Relaxed structures from a DFT study of SiMe3Cl adsorbed on amorphous Al2O3 with 7.2 OH per nm²

They can include metastable forms and reference structures, such as a clean host or a free molecule. Learned potentials proposed many of the starting structures, and made any amorphous part.

A slab (Al36C3ClH23O61Si), relaxed in r2SCAN+rVV10 with the first 52 atoms held:
125
Lattice="10.3634 0 0 -0.0736 10.699 0 0 0 33" pbc="T T F"
H 0.559 4.656 5
H 9.607 0.713 5.199
H 5.632 10.403 5.731
O 0.467 5.129 5.829
O 9.748 10.666 5.761
H 9.216 6.821 6.071
O 5.081 10.394 6.52
H 5.85 3.325 6.611
H 1.074 0.032 6.696
O 8.667 6.339 6.703
O 9.895 2.857 6.856
O 7.309 9.059 6.923
O 7.394 1.112 7.008
O 5.21 2.731 7.013
O 2.407 3.369 7.13
Al 9.449 4.684 7.081
Al 1.776 5.05 7.104
O 2.843 6.349 7.106
Al 8.641 10.293 7.097
O 1.708 0.529 7.281
Al 1.059 2.227 7.485
Al 5.694 1.061 7.626
O 7.882 4.029 7.639
O 9.609 8.793 7.656
Al 5.698 9.097 7.78
Al 8.473 2.212 7.85
Al 8.071 7.673 7.858
O 3.776 9.044 8.201
Al 3.864 3.176 8.336
O 0.419 4.942 8.326
O 9.387 0.712 8.424
Al 3.141 7.388 8.432
O 4.031 1.361 8.509
O 6.329 7.542 8.528
Al 2.936 10.63 8.5
O 5.972 10.427 8.972
Al 6.879 4.149 9.114
O 0.801 2.328 9.245
O 5.134 4.168 9.174
Al 10.305 8.272 9.16
O 1.593 7.613 9.329
O 9.011 7.104 9.36
O 7.605 2.534 9.503
O 2.728 4.054 9.619
Al 0.226 0.58 9.739
O 4.096 6.629 9.674
Al 0.954 4.024 9.782
O 1.936 10.629 9.955
O 7.274 5.504 10.122
Al 5.875 6.843 10.183
O 9.971 9.604 10.252
Al 4.009 4.947 10.604
Al 5.884 10.125 10.646
Al 8.892 5.933 10.698
O 10.053 4.547 10.95
Al 8.019 1.814 11.085
Al 1.989 7.269 11.084
O 9.747 1.322 11.223
O 6.371 8.447 11.188
O 4.387 10.53 11.52
O 6.897 0.551 11.568
O 2.475 5.649 11.566
O 5.235 5.968 11.617
O 0.269 7.424 11.664
Al 2.547 10.39 11.684
O 4.522 3.561 11.76
Al 10.094 9.124 11.897
O 2.732 8.533 12.069
O 7.638 3.116 12.182
O 2.315 1.416 12.33
O 8.613 5.932 12.506
O 0.875 10.224 12.538
Al 0.4 1.205 12.732
Al 3.497 2.586 12.819
Al 6.015 3.322 12.779
Al 9.672 4.357 12.806
Al 7.066 8.501 12.865
O 8.817 8.618 12.964
Al 5.34 0.215 13.069
O 0.308 2.921 13.329
Al 2.266 5.349 13.309
Al 5.129 6.132 13.32
O 5.066 1.902 13.497
O 0.546 5.507 13.536
Al 9.962 7.038 13.458
H 1.241 3.251 13.653
O 2.639 3.738 13.793
O 6.487 7.14 13.8
O 6.637 9.985 13.772
O 6.044 4.708 13.912
O 3.497 6.553 13.876
Al 2.851 8.315 13.944
O 3.942 9.906 13.948
O 9.43 0.934 13.985
Al 7.637 5.635 14.084
O 0.986 8.04 14.175
O 8.64 4.145 14.328
Al 8.047 10.643 14.659
Al 9.089 2.524 14.889
O 8.855 6.739 14.94
H 4.016 9.956 14.92
H 2.607 1.094 14.994
H 0.889 8.243 15.115
O 7.563 1.546 15.327
H 8.574 7.588 15.343
O 2.968 8.503 15.726
O 8.483 9.398 15.789
H 4.549 3.424 15.902
C 2.27 0.975 16.025
H 6.875 1.671 15.989
H 1.335 1.529 16.156
H 3.226 7.739 16.24
H 2.022 10.61 16.201
O 9.974 2.663 16.363
H 10.229 3.553 16.609
H 8.861 9.636 16.635
C 4.079 3.351 16.885
H 3.222 4.03 16.883
Cl 5.226 0.392 17.088
Si 3.502 1.62 17.235
H 4.788 3.693 17.642
C 2.894 1.422 18.978
H 1.982 2.009 19.117
H 2.654 0.378 19.186
H 3.634 1.755 19.708

A slab (Al36C3ClH23O61Si), relaxed in r2SCAN+rVV10 with the first 52 atoms held:
125
Lattice="10.3634 0 0 -0.0736 10.699 0 0 0 33" pbc="T T F"
H 0.559 4.656 5
H 9.607 0.713 5.199
H 5.632 10.403 5.731
O 0.467 5.129 5.829
O 9.748 10.666 5.761
H 9.216 6.821 6.071
O 5.081 10.394 6.52
H 5.85 3.325 6.611
H 1.074 0.032 6.696
O 8.667 6.339 6.703
O 9.895 2.857 6.856
O 7.309 9.059 6.923
O 7.394 1.112 7.008
O 5.21 2.731 7.013
O 2.407 3.369 7.13
Al 9.449 4.684 7.081
Al 1.776 5.05 7.104
O 2.843 6.349 7.106
Al 8.641 10.293 7.097
O 1.708 0.529 7.281
Al 1.059 2.227 7.485
Al 5.694 1.061 7.626
O 7.882 4.029 7.639
O 9.609 8.793 7.656
Al 5.698 9.097 7.78
Al 8.473 2.212 7.85
Al 8.071 7.673 7.858
O 3.776 9.044 8.201
Al 3.864 3.176 8.336
O 0.419 4.942 8.326
O 9.387 0.712 8.424
Al 3.141 7.388 8.432
O 4.031 1.361 8.509
O 6.329 7.542 8.528
Al 2.936 10.63 8.5
O 5.972 10.427 8.972
Al 6.879 4.149 9.114
O 0.801 2.328 9.245
O 5.134 4.168 9.174
Al 10.305 8.272 9.16
O 1.593 7.613 9.329
O 9.011 7.104 9.36
O 7.605 2.534 9.503
O 2.728 4.054 9.619
Al 0.226 0.58 9.739
O 4.096 6.629 9.674
Al 0.954 4.024 9.782
O 1.936 10.629 9.955
O 7.274 5.504 10.122
Al 5.875 6.843 10.183
O 9.971 9.604 10.252
Al 4.009 4.947 10.604
Al 5.889 10.127 10.644
Al 8.89 5.934 10.703
O 10.052 4.547 10.951
Al 8.023 1.816 11.085
Al 1.989 7.267 11.082
O 9.749 1.323 11.216
O 6.372 8.452 11.188
O 4.39 10.537 11.507
O 6.895 0.557 11.574
O 2.472 5.647 11.565
O 5.233 5.967 11.619
O 0.271 7.425 11.671
Al 2.553 10.394 11.691
O 4.52 3.558 11.757
Al 10.093 9.125 11.896
O 2.736 8.532 12.06
O 7.651 3.126 12.179
O 2.31 1.425 12.332
O 8.61 5.927 12.515
O 0.881 10.219 12.535
Al 0.401 1.199 12.719
Al 3.498 2.589 12.828
Al 6.022 3.334 12.765
Al 9.654 4.357 12.807
Al 7.066 8.508 12.865
O 8.815 8.623 12.962
Al 5.338 0.232 13.055
O 0.298 2.914 13.332
Al 2.264 5.357 13.307
Al 5.133 6.138 13.326
O 5.078 1.916 13.502
O 0.542 5.501 13.536
Al 9.961 7.036 13.462
H 1.225 3.249 13.654
O 2.641 3.745 13.8
O 6.495 7.145 13.79
O 6.617 9.991 13.784
O 9.417 0.915 13.948
O 6.047 4.706 13.905
O 3.496 6.565 13.867
Al 2.842 8.324 13.93
O 3.874 9.988 13.91
Al 7.636 5.633 14.117
O 0.992 8.031 14.188
O 8.648 4.135 14.351
Al 8.044 10.646 14.657
Al 9.163 2.511 14.874
O 8.861 6.745 14.946
H 3.835 10.053 14.882
H 0.936 8.151 15.146
O 7.617 1.552 15.366
H 8.57 7.59 15.351
O 2.957 8.55 15.709
O 8.449 9.405 15.801
H 6.934 1.807 15.989
H 5.372 3.23 16.014
H 2.718 4.483 16.085
H 3.562 7.978 16.185
O 10.147 2.529 16.284
H 0.264 3.33 16.491
H 9.005 9.632 16.547
Cl 5.575 6.42 16.838
C 5.432 3.272 17.104
C 2.789 4.839 17.116
H 2.357 5.84 17.179
H 6.481 3.305 17.414
H 4.966 2.375 17.522
H 2.193 4.169 17.744
Si 4.55 4.799 17.697
C 4.691 5.018 19.535
H 5.735 5.053 19.851
H 4.209 5.943 19.857
H 4.206 4.187 20.054

A slab (Al36C3ClH23O61Si), relaxed in r2SCAN+rVV10 with the first 52 atoms held:
125
Lattice="10.3634 0 0 -0.0736 10.699 0 0 0 33" pbc="T T F"
H 0.559 4.656 5
H 9.607 0.713 5.199
H 5.632 10.403 5.731
O 0.467 5.129 5.829
O 9.748 10.666 5.761
H 9.216 6.821 6.071
O 5.081 10.394 6.52
H 5.85 3.325 6.611
H 1.074 0.032 6.696
O 8.667 6.339 6.703
O 9.895 2.857 6.856
O 7.309 9.059 6.923
O 7.394 1.112 7.008
O 5.21 2.731 7.013
O 2.407 3.369 7.13
Al 9.449 4.684 7.081
Al 1.776 5.05 7.104
O 2.843 6.349 7.106
Al 8.641 10.293 7.097
O 1.708 0.529 7.281
Al 1.059 2.227 7.485
Al 5.694 1.061 7.626
O 7.882 4.029 7.639
O 9.609 8.793 7.656
Al 5.698 9.097 7.78
Al 8.473 2.212 7.85
Al 8.071 7.673 7.858
O 3.776 9.044 8.201
Al 3.864 3.176 8.336
O 0.419 4.942 8.326
O 9.387 0.712 8.424
Al 3.141 7.388 8.432
O 4.031 1.361 8.509
O 6.329 7.542 8.528
Al 2.936 10.63 8.5
O 5.972 10.427 8.972
Al 6.879 4.149 9.114
O 0.801 2.328 9.245
O 5.134 4.168 9.174
Al 10.305 8.272 9.16
O 1.593 7.613 9.329
O 9.011 7.104 9.36
O 7.605 2.534 9.503
O 2.728 4.054 9.619
Al 0.226 0.58 9.739
O 4.096 6.629 9.674
Al 0.954 4.024 9.782
O 1.936 10.629 9.955
O 7.274 5.504 10.122
Al 5.875 6.843 10.183
O 9.971 9.604 10.252
Al 4.009 4.947 10.604
Al 5.887 10.12 10.641
Al 8.892 5.935 10.701
O 10.053 4.548 10.951
Al 8.015 1.817 11.088
Al 1.987 7.266 11.082
O 9.741 1.322 11.217
O 6.374 8.449 11.194
O 4.388 10.532 11.499
O 6.887 0.554 11.575
O 2.475 5.649 11.566
O 5.235 5.971 11.62
O 0.265 7.418 11.662
Al 2.551 10.392 11.688
O 4.52 3.565 11.76
Al 10.094 9.121 11.897
O 2.731 8.532 12.063
O 7.637 3.122 12.183
O 2.309 1.421 12.323
O 8.61 5.925 12.513
O 0.876 10.223 12.535
Al 0.398 1.202 12.719
Al 3.493 2.587 12.816
Al 6.013 3.333 12.78
Al 9.668 4.358 12.808
Al 7.065 8.508 12.876
Al 5.35 0.23 13.04
O 8.817 8.614 12.964
O 0.304 2.917 13.319
Al 2.266 5.352 13.309
Al 5.128 6.143 13.323
O 5.072 1.91 13.489
O 0.546 5.509 13.536
Al 9.958 7.037 13.462
H 1.236 3.247 13.649
O 2.635 3.739 13.788
O 6.488 7.145 13.807
O 6.628 9.996 13.785
O 6.041 4.715 13.918
O 3.491 6.565 13.876
Al 2.848 8.331 13.936
O 3.9 9.965 13.906
O 9.419 0.924 13.962
Al 7.638 5.629 14.096
O 0.982 8.041 14.175
O 8.649 4.136 14.346
Al 8.041 10.657 14.674
Al 9.141 2.512 14.881
O 8.854 6.736 14.946
H 3.909 10.053 14.875
H 0.835 8.36 15.075
H 8.571 7.584 15.349
H 3.617 1.497 15.431
O 7.602 1.556 15.378
O 3.004 8.588 15.7
O 8.491 9.4 15.787
H 4.184 4.481 16.003
H 1.979 1.623 16.117
H 6.962 1.772 16.07
C 3.03 1.415 16.347
O 10.166 2.566 16.268
H 3.074 7.82 16.266
H -0.016 3.434 16.629
H 8.86 9.638 16.638
H 3.107 0.395 16.731
H 2.562 4.683 16.665
C 3.59 4.403 16.916
Si 3.635 2.664 17.566
H 3.978 5.109 17.653
Cl 5.683 2.246 17.917
H 1.718 2.677 19.085
C 2.79 2.506 19.211
H 2.922 1.505 19.624
H 3.172 3.228 19.935

A slab (Al36C3ClH23O61Si), relaxed in r2SCAN+rVV10 with the first 52 atoms held:
125
Lattice="10.3634 0 0 -0.0736 10.699 0 0 0 33" pbc="T T F"
H 0.559 4.656 5
H 9.607 0.713 5.199
H 5.632 10.403 5.731
O 0.467 5.129 5.829
O 9.748 10.666 5.761
H 9.216 6.821 6.071
O 5.081 10.394 6.52
H 5.85 3.325 6.611
H 1.074 0.032 6.696
O 8.667 6.339 6.703
O 9.895 2.857 6.856
O 7.309 9.059 6.923
O 7.394 1.112 7.008
O 5.21 2.731 7.013
O 2.407 3.369 7.13
Al 9.449 4.684 7.081
Al 1.776 5.05 7.104
O 2.843 6.349 7.106
Al 8.641 10.293 7.097
O 1.708 0.529 7.281
Al 1.059 2.227 7.485
Al 5.694 1.061 7.626
O 7.882 4.029 7.639
O 9.609 8.793 7.656
Al 5.698 9.097 7.78
Al 8.473 2.212 7.85
Al 8.071 7.673 7.858
O 3.776 9.044 8.201
Al 3.864 3.176 8.336
O 0.419 4.942 8.326
O 9.387 0.712 8.424
Al 3.141 7.388 8.432
O 4.031 1.361 8.509
O 6.329 7.542 8.528
Al 2.936 10.63 8.5
O 5.972 10.427 8.972
Al 6.879 4.149 9.114
O 0.801 2.328 9.245
O 5.134 4.168 9.174
Al 10.305 8.272 9.16
O 1.593 7.613 9.329
O 9.011 7.104 9.36
O 7.605 2.534 9.503
O 2.728 4.054 9.619
Al 0.226 0.58 9.739
O 4.096 6.629 9.674
Al 0.954 4.024 9.782
O 1.936 10.629 9.955
O 7.274 5.504 10.122
Al 5.875 6.843 10.183
O 9.971 9.604 10.252
Al 4.009 4.947 10.604
Al 5.886 10.12 10.641
Al 8.892 5.935 10.701
O 10.053 4.548 10.951
Al 8.015 1.817 11.088
Al 1.987 7.266 11.082
O 9.741 1.322 11.217
O 6.374 8.449 11.194
O 4.388 10.532 11.5
O 6.886 0.555 11.575
O 2.475 5.649 11.566
O 5.234 5.971 11.62
O 0.265 7.418 11.662
Al 2.551 10.392 11.687
O 4.52 3.565 11.76
Al 10.095 9.121 11.897
O 2.731 8.532 12.063
O 7.637 3.122 12.183
O 2.31 1.42 12.324
O 8.61 5.925 12.512
O 0.876 10.223 12.535
Al 0.399 1.203 12.719
Al 3.494 2.587 12.817
Al 6.014 3.333 12.78
Al 9.668 4.357 12.808
Al 7.066 8.508 12.876
Al 5.352 0.23 13.04
O 8.817 8.614 12.965
O 0.305 2.918 13.319
Al 2.266 5.352 13.309
Al 5.128 6.143 13.323
O 5.072 1.909 13.489
O 0.546 5.508 13.536
Al 9.958 7.037 13.462
H 1.236 3.248 13.649
O 2.636 3.739 13.788
O 6.488 7.145 13.807
O 6.631 9.996 13.784
O 6.041 4.715 13.917
O 3.491 6.564 13.876
Al 2.849 8.329 13.935
O 3.908 9.959 13.906
O 9.422 0.925 13.964
Al 7.638 5.63 14.095
O 0.983 8.041 14.175
O 8.649 4.137 14.345
Al 8.043 10.656 14.674
Al 9.139 2.513 14.881
O 8.854 6.736 14.945
H 3.923 10.04 14.877
H 0.838 8.356 15.076
H 8.572 7.584 15.349
H 3.561 1.469 15.401
O 7.601 1.555 15.377
O 3.003 8.585 15.701
O 8.493 9.399 15.787
H 4.223 4.425 16.008
H 1.93 1.621 16.098
H 6.958 1.766 16.067
C 2.978 1.388 16.319
O 10.158 2.575 16.273
H 3.088 7.817 16.264
H -0.021 3.446 16.625
H 8.858 9.637 16.64
H 3.035 0.361 16.689
H 2.604 4.664 16.664
C 3.622 4.354 16.917
Si 3.613 2.608 17.551
H 4.025 5.042 17.663
Cl 5.645 2.124 17.91
H 1.687 2.659 19.057
C 2.753 2.457 19.189
H 2.852 1.448 19.591
H 3.149 3.159 19.925

A slab (Al36C3ClH23O61Si), relaxed in r2SCAN+rVV10 with the first 52 atoms held:
125
Lattice="10.3634 0 0 -0.0736 10.699 0 0 0 33" pbc="T T F"
H 0.559 4.656 5
H 9.607 0.713 5.199
H 5.632 10.403 5.731
O 0.467 5.129 5.829
O 9.748 10.666 5.761
H 9.216 6.821 6.071
O 5.081 10.394 6.52
H 5.85 3.325 6.611
H 1.074 0.032 6.696
O 8.667 6.339 6.703
O 9.895 2.857 6.856
O 7.309 9.059 6.923
O 7.394 1.112 7.008
O 5.21 2.731 7.013
O 2.407 3.369 7.13
Al 9.449 4.684 7.081
Al 1.776 5.05 7.104
O 2.843 6.349 7.106
Al 8.641 10.293 7.097
O 1.708 0.529 7.281
Al 1.059 2.227 7.485
Al 5.694 1.061 7.626
O 7.882 4.029 7.639
O 9.609 8.793 7.656
Al 5.698 9.097 7.78
Al 8.473 2.212 7.85
Al 8.071 7.673 7.858
O 3.776 9.044 8.201
Al 3.864 3.176 8.336
O 0.419 4.942 8.326
O 9.387 0.712 8.424
Al 3.141 7.388 8.432
O 4.031 1.361 8.509
O 6.329 7.542 8.528
Al 2.936 10.63 8.5
O 5.972 10.427 8.972
Al 6.879 4.149 9.114
O 0.801 2.328 9.245
O 5.134 4.168 9.174
Al 10.305 8.272 9.16
O 1.593 7.613 9.329
O 9.011 7.104 9.36
O 7.605 2.534 9.503
O 2.728 4.054 9.619
Al 0.226 0.58 9.739
O 4.096 6.629 9.674
Al 0.954 4.024 9.782
O 1.936 10.629 9.955
O 7.274 5.504 10.122
Al 5.875 6.843 10.183
O 9.971 9.604 10.252
Al 4.009 4.947 10.604
Al 8.885 5.933 10.704
Al 5.934 10.136 10.662
O 10.071 4.565 10.971
Al 8.06 1.806 11.081
Al 1.973 7.265 11.075
O 9.803 1.357 11.217
O 6.358 8.424 11.184
O 7.099 0.434 11.512
O 2.467 5.649 11.565
O 5.227 5.961 11.614
O 4.422 10.525 11.557
O 0.273 7.456 11.699
Al 2.544 10.399 11.687
O 4.504 3.562 11.783
Al 10.058 9.149 11.892
O 2.759 8.52 12.039
O 7.59 3.084 12.174
O 2.306 1.422 12.325
O 8.623 5.956 12.513
O 0.873 10.211 12.535
Al 0.402 1.203 12.755
Al 3.467 2.599 12.836
Al 5.996 3.294 12.803
Al 9.71 4.401 12.835
Al 7.042 8.516 12.852
O 8.797 8.653 12.985
Al 5.146 0.168 13.192
Al 2.263 5.34 13.298
Al 5.129 6.12 13.309
O 0.308 2.93 13.371
O 5.012 1.881 13.521
Al 9.97 7.092 13.505
O 0.565 5.569 13.566
H 1.225 3.245 13.731
O 2.643 3.756 13.823
O 6.465 7.151 13.799
O 6.493 9.969 13.784
O 9.319 0.961 13.881
O 6.038 4.708 13.918
O 3.479 6.571 13.865
Al 2.819 8.326 13.873
O 3.622 10.008 13.975
Al 7.638 5.641 14.078
O 8.645 4.163 14.314
O 1.029 8.098 14.28
Al 8.022 0.007 14.589
H 3.06 10.492 14.661
H 0.792 8.882 14.823
Al 9.096 2.531 14.86
O 8.829 6.773 14.943
O 7.465 1.62 15.243
H 8.529 7.615 15.343
Cl 1.548 0.162 15.718
O 3.331 8.141 15.802
O 8.37 9.498 15.768
H 3.328 7.175 15.853
H 6.899 1.785 15.998
H 5.588 10.263 16.14
O 9.934 2.621 16.343
H 9.115 9.722 16.334
H 0.279 1.991 16.5
H 4.204 0.479 16.642
H 6.088 7.481 16.905
C 4.836 10.394 16.919
Si 4.019 8.768 17.258
C 5.31 7.493 17.673
H 5.432 0.005 17.83
H 4.892 6.486 17.761
H 1.924 9.585 18.233
C 2.678 8.855 18.529
H 5.795 7.723 18.625
H 2.19 7.886 18.661
H 3.088 9.154 19.497

A slab (Al36C3ClH23O61Si), relaxed in r2SCAN+rVV10 with the first 52 atoms held:
125
Lattice="10.3634 0 0 -0.0736 10.699 0 0 0 33" pbc="T T F"
H 0.559 4.656 5
H 9.607 0.713 5.199
H 5.632 10.403 5.731
O 0.467 5.129 5.829
O 9.748 10.666 5.761
H 9.216 6.821 6.071
O 5.081 10.394 6.52
H 5.85 3.325 6.611
H 1.074 0.032 6.696
O 8.667 6.339 6.703
O 9.895 2.857 6.856
O 7.309 9.059 6.923
O 7.394 1.112 7.008
O 5.21 2.731 7.013
O 2.407 3.369 7.13
Al 9.449 4.684 7.081
Al 1.776 5.05 7.104
O 2.843 6.349 7.106
Al 8.641 10.293 7.097
O 1.708 0.529 7.281
Al 1.059 2.227 7.485
Al 5.694 1.061 7.626
O 7.882 4.029 7.639
O 9.609 8.793 7.656
Al 5.698 9.097 7.78
Al 8.473 2.212 7.85
Al 8.071 7.673 7.858
O 3.776 9.044 8.201
Al 3.864 3.176 8.336
O 0.419 4.942 8.326
O 9.387 0.712 8.424
Al 3.141 7.388 8.432
O 4.031 1.361 8.509
O 6.329 7.542 8.528
Al 2.936 10.63 8.5
O 5.972 10.427 8.972
Al 6.879 4.149 9.114
O 0.801 2.328 9.245
O 5.134 4.168 9.174
Al 10.305 8.272 9.16
O 1.593 7.613 9.329
O 9.011 7.104 9.36
O 7.605 2.534 9.503
O 2.728 4.054 9.619
Al 0.226 0.58 9.739
O 4.096 6.629 9.674
Al 0.954 4.024 9.782
O 1.936 10.629 9.955
O 7.274 5.504 10.122
Al 5.875 6.843 10.183
O 9.971 9.604 10.252
Al 4.009 4.947 10.604
Al 5.897 10.117 10.632
Al 8.89 5.936 10.697
O 10.083 4.59 10.961
Al 8.015 1.802 11.091
Al 1.996 7.286 11.087
O 9.728 1.297 11.197
O 6.369 8.44 11.175
O 4.395 10.558 11.45
O 6.907 0.523 11.578
O 2.469 5.646 11.582
O 5.234 5.969 11.62
O 0.295 7.472 11.712
Al 2.566 10.422 11.722
O 4.483 3.588 11.777
Al 10.1 9.181 11.911
O 2.766 8.533 12.059
O 2.261 1.523 12.226
O 7.601 3.058 12.242
O 8.643 5.965 12.508
O 0.905 10.265 12.537
Al 0.401 1.256 12.709
Al 3.488 2.564 12.798
Al 5.985 3.357 12.786
Al 9.748 4.424 12.838
Al 7.055 8.523 12.846
Al 5.3 0.246 13.013
O 8.805 8.668 12.972
O 0.066 2.89 13.305
Al 2.271 5.427 13.32
Al 5.121 6.167 13.323
O 5.053 1.923 13.481
Al 9.975 7.102 13.479
O 0.578 5.564 13.607
O 6.493 7.161 13.784
O 6.517 9.964 13.772
O 3.641 10.193 13.761
O 9.388 0.794 13.93
O 2.829 3.838 13.884
O 6.031 4.738 13.914
O 3.493 6.605 13.875
Al 2.854 8.408 13.937
Al 7.633 5.677 14.073
O 0.996 8.106 14.224
O 8.629 4.231 14.375
Al 9.037 2.504 14.491
H 3.371 10.613 14.603
Al 7.963 10.624 14.634
H 2.437 3.351 14.658
O 8.845 6.804 14.939
H 0.826 8.48 15.099
O 7.521 1.611 15.165
H 8.511 7.654 15.289
H 6.721 1.938 15.58
O 3.195 8.661 15.642
Cl 2.29 1.603 15.708
O 8.332 9.472 15.855
H 0.553 2.21 16.063
O 9.979 2.611 16.124
H 3.085 7.935 16.254
H 10.089 3.538 16.369
H 0.786 9.663 17.105
H 0.353 7.94 17.165
Si 8.695 9.334 17.453
C 0.148 8.924 17.602
H 7.926 6.986 17.663
H 8.933 1.064 17.939
H 6.609 8.118 17.993
C 7.675 7.934 18.147
C 8.369 0.222 18.346
H 7.304 0.458 18.267
H 0.468 8.876 18.646
H 7.842 7.809 19.22
H 8.609 0.141 19.409
